Relaxed structures: Fm-3m Co2FeAl(110) on C2/m NbAs2(001)

3 cells of Co2FeAl(110) on 4 of NbAs2(001), with [1-1-2] along [010]; the film is strained by −1.5% and −4.2% in the plane and +3.1% along its normal. The learned potential PET-MAD placed the film on the substrate, for up to three pairs of terminations. DFT then relaxed up to 6 Å on each side of the interface, with the rest of the substrate held and the rest of the film rigid, and the same atoms of each slab alone.

The interface (18 Al, 32 As, 36 Co, 18 Fe and 16 Nb atoms), relaxed in r2SCAN+rVV10:
120
Lattice="-6.809 0 0 0 -9.3619 0 0 0 38.4" pbc="T T F"
As -5.106 -8.638 7.147
As -1.701 -8.638 7.147
As -6.808 -3.957 7.147
As -3.403 -3.957 7.147
As -6.808 -6.936 7.604
As -3.403 -6.936 7.604
As -5.106 -2.255 7.604
As -1.701 -2.255 7.604
Nb -5.108 -7.724 9.628
Nb -1.703 -7.724 9.628
Nb -3.406 -3.043 9.628
Nb -0.001 -3.043 9.628
As -5.105 -5.052 10.141
As -1.7 -5.052 10.141
As -6.807 -0.371 10.141
As -3.402 -0.371 10.141
As -3.407 -7.227 11.7
As -0.003 -7.227 11.7
As -5.11 -2.546 11.7
As -1.705 -2.546 11.7
Nb -5.107 -9.247 12.257
Nb -1.702 -9.247 12.257
Nb -3.405 -4.566 12.257
Nb 0 -4.566 12.257
As -5.107 -5.399 14.13
As -1.702 -5.399 14.13
As -3.405 -0.718 14.13
As 0 -0.718 14.13
As -5.094 -7.841 14.511
As -1.691 -7.835 14.522
As -3.417 -3.161 14.515
As -0.015 -3.157 14.53
Nb -6.768 -8.662 16.402
Nb -3.394 -8.672 16.387
Nb -5.115 -3.989 16.42
Nb -1.749 -3.985 16.399
As -5.042 -1.328 16.844
As -3.458 -6.026 16.867
As -0.023 -5.987 16.872
As -1.684 -1.32 16.915
As -5.066 -8.24 18.517
As -3.452 -3.587 18.589
As -1.53 -8.351 18.791
As -0.108 -3.648 18.787
Nb -1.78 -5.706 18.876
Nb -6.678 -0.986 18.863
Nb -5.16 -5.569 18.956
Nb -3.39 -0.879 18.983
Co -5.186 -8.654 20.942
Co -0.595 -7.075 20.941
Co -0.592 -2.382 20.995
Al -2.922 -7.846 21.058
Co -2.915 -5.502 21.089
Co -5.086 -4.008 21.123
Fe -2.849 -3.162 21.062
Al -5.12 -1.635 21.13
Al -0.566 -4.751 21.163
Fe -0.662 -0.046 21.161
Fe -5.145 -6.345 21.286
Co -2.856 -0.847 21.276
Al -6.292 -7.874 23.094
Fe -1.732 -6.315 23.109
Co -1.734 -3.971 23.118
Fe -6.266 -3.182 23.123
Co -3.986 -2.4 23.133
Co -6.274 -0.842 23.117
Fe -4.031 -0.05 23.15
Co -1.76 -8.632 23.151
Co -3.991 -7.099 23.173
Co -6.277 -5.521 23.174
Al -3.998 -4.737 23.166
Al -1.699 -1.642 23.174
Co -5.154 -8.64 25.162
Al -2.87 -7.868 25.191
Co -0.599 -7.086 25.152
Fe -5.142 -6.307 25.182
Co -2.865 -5.527 25.153
Al -0.606 -4.741 25.174
Co -5.141 -3.963 25.168
Fe -2.87 -3.186 25.174
Co -0.597 -2.404 25.17
Al -5.142 -1.622 25.165
Co -2.875 -0.846 25.159
Fe -0.603 -0.061 25.169
Co -1.738 -8.647 27.192
Al -6.277 -7.866 27.192
Co -4.007 -7.086 27.192
Fe -1.738 -6.306 27.192
Co -6.277 -5.526 27.192
Al -4.007 -4.746 27.192
Co -1.738 -3.966 27.192
Fe -6.277 -3.186 27.192
Co -4.007 -2.405 27.192
Al -1.738 -1.625 27.192
Co -6.277 -0.845 27.192
Fe -4.007 -0.065 27.192
Co -5.142 -8.647 29.25
Al -2.872 -7.866 29.25
Co -0.603 -7.086 29.25
Fe -5.142 -6.306 29.25
Co -2.872 -5.526 29.25
Al -0.603 -4.746 29.25
Co -5.142 -3.966 29.25
Fe -2.872 -3.186 29.25
Co -0.603 -2.405 29.25
Al -5.142 -1.625 29.25
Co -2.872 -0.845 29.25
Fe -0.603 -0.065 29.25
Co -1.738 -8.647 31.308
Al -6.277 -7.866 31.308
Co -4.007 -7.086 31.308
Fe -1.738 -6.306 31.308
Co -6.277 -5.526 31.308
Al -4.007 -4.746 31.308
Co -1.738 -3.966 31.308
Fe -6.277 -3.186 31.308
Co -4.007 -2.405 31.308
Al -1.738 -1.625 31.308
Co -6.277 -0.845 31.308
Fe -4.007 -0.065 31.308

The strained slab of Fm-3m Co2FeAl(110) alone (18 Al, 36 Co and 18 Fe atoms), relaxed in r2SCAN+rVV10:
72
Lattice="-6.809 0 0 0 -9.3619 0 0 0 24" pbc="T T F"
Al -3.11 -8.764 6.86
Al -0.84 -5.644 6.86
Al -5.38 -2.523 6.86
Co -0.839 -7.99 6.972
Fe -5.38 -7.204 7.029
Co -3.111 -6.418 6.972
Co -5.378 -4.87 6.972
Fe -3.11 -4.084 7.029
Co -0.842 -3.298 6.972
Co -3.108 -1.749 6.972
Fe -0.84 -0.963 7.029
Co -5.381 -0.177 6.972
Al -6.514 -8.764 8.997
Co -4.237 -7.99 8.972
Fe -1.975 -7.204 8.961
Co -6.522 -6.419 8.973
Al -4.245 -5.644 8.997
Co -1.967 -4.869 8.972
Fe -6.514 -4.084 8.961
Co -4.253 -3.298 8.973
Al -1.975 -2.523 8.997
Co -6.506 -1.748 8.972
Fe -4.245 -0.963 8.961
Co -1.983 -0.177 8.973
Al -3.11 -8.765 11.01
Co -0.841 -7.986 11.003
Fe -5.38 -7.204 11.006
Co -3.109 -6.423 11.003
Al -0.84 -5.644 11.01
Co -5.38 -4.865 11.003
Fe -3.11 -4.084 11.006
Co -0.839 -3.302 11.003
Al -5.38 -2.523 11.01
Co -3.111 -1.744 11.003
Fe -0.84 -0.963 11.006
Co -5.379 -0.182 11.003
Al -6.514 -8.765 13.029
Co -4.245 -7.985 13.029
Fe -1.975 -7.204 13.029
Co -6.514 -6.424 13.029
Al -4.245 -5.644 13.029
Co -1.975 -4.864 13.029
Fe -6.514 -4.084 13.029
Co -4.245 -3.304 13.029
Al -1.975 -2.523 13.029
Co -6.514 -1.743 13.029
Fe -4.245 -0.963 13.029
Co -1.975 -0.183 13.029
Al -3.11 -8.765 15.087
Co -0.84 -7.985 15.087
Fe -5.38 -7.204 15.087
Co -3.11 -6.424 15.087
Al -0.84 -5.644 15.087
Co -5.38 -4.864 15.087
Fe -3.11 -4.084 15.087
Co -0.84 -3.304 15.087
Al -5.38 -2.523 15.087
Co -3.11 -1.743 15.087
Fe -0.84 -0.963 15.087
Co -5.38 -0.183 15.087
Al -6.514 -8.765 17.145
Co -4.245 -7.985 17.145
Fe -1.975 -7.204 17.145
Co -6.514 -6.424 17.145
Al -4.245 -5.644 17.145
Co -1.975 -4.864 17.145
Fe -6.514 -4.084 17.145
Co -4.245 -3.304 17.145
Al -1.975 -2.523 17.145
Co -6.514 -1.743 17.145
Fe -4.245 -0.963 17.145
Co -1.975 -0.183 17.145

The interface (18 Al, 32 As, 36 Co, 18 Fe and 16 Nb atoms), relaxed in r2SCAN+rVV10:
120
Lattice="-6.809 0 0 0 -9.3619 0 0 0 38.4" pbc="T T F"
As -3.404 -6.224 6.749
As 0.001 -6.224 6.749
As -5.106 -1.543 6.749
As -1.702 -1.543 6.749
Nb -5.106 -7.722 8.14
Nb -1.701 -7.722 8.14
Nb -6.808 -3.041 8.14
Nb -3.403 -3.041 8.14
As -5.103 -5.067 8.694
As -1.699 -5.067 8.694
As -6.806 -0.386 8.694
As -3.401 -0.386 8.694
As -3.404 -7.231 10.239
As 0 -7.231 10.239
As -5.107 -2.551 10.239
As -1.702 -2.551 10.239
Nb -5.106 -9.242 10.831
Nb -1.701 -9.242 10.831
Nb -6.808 -4.561 10.831
Nb -3.403 -4.561 10.831
As -5.107 -5.399 12.695
As -1.702 -5.399 12.695
As -3.405 -0.718 12.695
As 0 -0.718 12.695
As -5.107 -7.811 13.083
As -1.702 -7.811 13.083
As -3.405 -3.13 13.083
As 0 -3.13 13.083
Nb -6.797 -8.66 14.957
Nb -3.421 -8.646 14.977
Nb -5.103 -3.966 14.972
Nb -1.708 -3.972 14.961
As -5.128 -1.29 15.527
As -3.409 -5.974 15.552
As -0.009 -5.976 15.612
As -1.679 -1.296 15.594
As -5.118 -8.065 17.012
As -1.683 -8.021 16.988
As -3.396 -3.403 17.016
As -0.014 -3.319 16.994
Nb -5.1 -5.365 17.616
Nb -1.749 -5.377 17.627
Nb -3.424 -0.754 17.564
Nb -6.742 -0.688 17.651
As -3.457 -6.602 19.248
As -4.964 -1.822 19.415
As -1.796 -0.326 19.44
As -0.068 -5.191 19.561
Fe -5.808 -3.432 21.215
Al -5.835 -8.108 21.251
Fe -1.298 -6.6 21.313
Al -3.562 -4.932 21.273
Co -1.273 -4.229 21.325
Co -3.577 -2.607 21.296
Fe -3.585 -0.253 21.262
Co -1.271 -8.903 21.445
Co -3.577 -7.302 21.395
Co -5.817 -5.795 21.447
Al -1.248 -1.93 21.36
Co -5.822 -1.065 21.403
Co -4.69 -8.883 23.333
Co -0.154 -7.331 23.344
Co -2.427 -5.759 23.323
Co -4.694 -4.204 23.327
Fe -2.426 -3.419 23.314
Co -2.426 -1.077 23.331
Al -2.429 -8.1 23.386
Fe -4.691 -6.546 23.387
Al -0.158 -4.978 23.364
Co -0.139 -2.648 23.352
Al -4.686 -1.867 23.35
Fe -0.143 -0.307 23.39
Co -1.288 -8.881 25.384
Al -5.825 -8.104 25.378
Co -3.555 -7.322 25.385
Fe -1.288 -6.538 25.372
Co -5.832 -5.762 25.378
Al -3.558 -4.978 25.372
Co -1.291 -4.2 25.363
Fe -5.824 -3.423 25.37
Co -3.556 -2.641 25.36
Al -1.288 -1.861 25.371
Co -5.818 -1.085 25.379
Fe -3.557 -0.302 25.372
Co -4.691 -8.879 27.396
Al -2.421 -8.099 27.396
Co -0.152 -7.319 27.396
Fe -4.691 -6.539 27.396
Co -2.421 -5.759 27.396
Al -0.152 -4.979 27.396
Co -4.691 -4.199 27.396
Fe -2.421 -3.418 27.396
Co -0.152 -2.638 27.396
Al -4.691 -1.858 27.396
Co -2.421 -1.078 27.396
Fe -0.152 -0.298 27.396
Co -1.286 -8.879 29.454
Al -5.826 -8.099 29.454
Co -3.556 -7.319 29.454
Fe -1.286 -6.539 29.454
Co -5.826 -5.759 29.454
Al -3.556 -4.979 29.454
Co -1.286 -4.199 29.454
Fe -5.826 -3.418 29.454
Co -3.556 -2.638 29.454
Al -1.286 -1.858 29.454
Co -5.826 -1.078 29.454
Fe -3.556 -0.298 29.454
Co -4.691 -8.879 31.512
Al -2.421 -8.099 31.512
Co -0.152 -7.319 31.512
Fe -4.691 -6.539 31.512
Co -2.421 -5.759 31.512
Al -0.152 -4.979 31.512
Co -4.691 -4.199 31.512
Fe -2.421 -3.418 31.512
Co -0.152 -2.638 31.512
Al -4.691 -1.858 31.512
Co -2.421 -1.078 31.512
Fe -0.152 -0.298 31.512

The interface (18 Al, 32 As, 36 Co, 18 Fe and 16 Nb atoms), relaxed in r2SCAN+rVV10:
120
Lattice="-6.809 0 0 0 -9.3619 0 0 0 38.4" pbc="T T F"
As -5.117 -8.19 7.324
As -1.712 -8.19 7.324
As -3.414 -3.509 7.324
As -0.01 -3.509 7.324
Nb -3.405 -6.08 7.663
Nb 0 -6.08 7.663
Nb -5.107 -1.399 7.663
Nb -1.703 -1.399 7.663
As -5.107 -6.347 9.545
As -1.703 -6.347 9.545
As -3.405 -1.666 9.545
As -0.001 -1.666 9.545
Nb -3.405 -8.437 9.706
Nb -0.001 -8.437 9.706
Nb -5.108 -3.756 9.706
Nb -1.703 -3.756 9.706
As -5.108 -9.214 11.639
As -1.703 -9.214 11.639
As -3.406 -4.533 11.639
As -0.001 -4.533 11.639
As -3.405 -6.978 12.043
As 0 -6.978 12.043
As -5.107 -2.297 12.043
As -1.702 -2.297 12.043
Nb -5.107 -7.811 13.916
Nb -1.702 -7.811 13.916
Nb -3.405 -3.13 13.916
Nb 0 -3.13 13.916
As -5.106 -5.132 14.517
As -1.688 -5.127 14.524
As -3.405 -0.458 14.539
As -0.01 -0.448 14.531
As -6.799 -7.218 15.936
As -3.41 -7.212 15.985
As -5.108 -2.537 15.959
As -1.697 -2.53 15.961
Nb -5.133 -9.239 16.591
Nb -1.718 -9.2 16.618
Nb -6.77 -4.562 16.64
Nb -3.393 -4.535 16.563
As -0.062 -0.81 18.316
As -1.729 -5.343 18.429
As -4.975 -5.424 18.485
As -3.446 -0.645 18.65
As -1.386 -7.658 18.784
As -3.385 -3.12 18.825
As -0.032 -3.135 18.785
As -5.327 -7.901 18.874
Co -4.454 -9.136 20.73
Co -6.716 -7.624 20.734
Co -2.145 -6.065 20.722
Co -4.435 -4.447 20.705
Fe -2.125 -3.733 20.83
Co -2.202 -1.4 20.819
Fe -6.76 -0.612 20.794
Al -2.208 -8.432 20.947
Fe -4.421 -6.772 20.86
Al -6.69 -5.267 20.866
Al -4.555 -2.096 20.901
Co -6.737 -2.939 20.972
Al -5.591 -8.393 22.818
Co -3.319 -7.594 22.849
Fe -1.034 -6.829 22.84
Co -5.574 -6.049 22.848
Al -3.302 -5.26 22.802
Co -3.322 -2.932 22.822
Co -1.044 -9.171 22.868
Co -1.042 -4.493 22.862
Fe -5.569 -3.715 22.884
Al -1.068 -2.138 22.899
Co -5.607 -1.357 22.88
Fe -3.328 -0.591 22.856
Co -4.455 -9.163 24.871
Al -2.18 -8.383 24.89
Co -6.713 -7.61 24.866
Fe -4.446 -6.827 24.889
Co -2.179 -6.043 24.863
Al -6.714 -5.268 24.894
Co -4.434 -4.496 24.876
Fe -2.18 -3.708 24.889
Co -6.715 -2.926 24.886
Al -4.446 -2.148 24.887
Co -2.186 -1.362 24.888
Fe -6.72 -0.583 24.899
Co -1.043 -9.167 26.909
Al -5.582 -8.387 26.909
Co -3.312 -7.607 26.909
Fe -1.043 -6.827 26.909
Co -5.582 -6.046 26.909
Al -3.312 -5.266 26.909
Co -1.043 -4.486 26.909
Fe -5.582 -3.706 26.909
Co -3.312 -2.926 26.909
Al -1.043 -2.146 26.909
Co -5.582 -1.366 26.909
Fe -3.312 -0.585 26.909
Co -4.447 -9.167 28.967
Al -2.178 -8.387 28.967
Co -6.717 -7.607 28.967
Fe -4.447 -6.827 28.967
Co -2.178 -6.046 28.967
Al -6.717 -5.266 28.967
Co -4.447 -4.486 28.967
Fe -2.178 -3.706 28.967
Co -6.717 -2.926 28.967
Al -4.447 -2.146 28.967
Co -2.178 -1.366 28.967
Fe -6.717 -0.585 28.967
Co -1.043 -9.167 31.025
Al -5.582 -8.387 31.025
Co -3.312 -7.607 31.025
Fe -1.043 -6.827 31.025
Co -5.582 -6.046 31.025
Al -3.312 -5.266 31.025
Co -1.043 -4.486 31.025
Fe -5.582 -3.706 31.025
Co -3.312 -2.926 31.025
Al -1.043 -2.146 31.025
Co -5.582 -1.366 31.025
Fe -3.312 -0.585 31.025
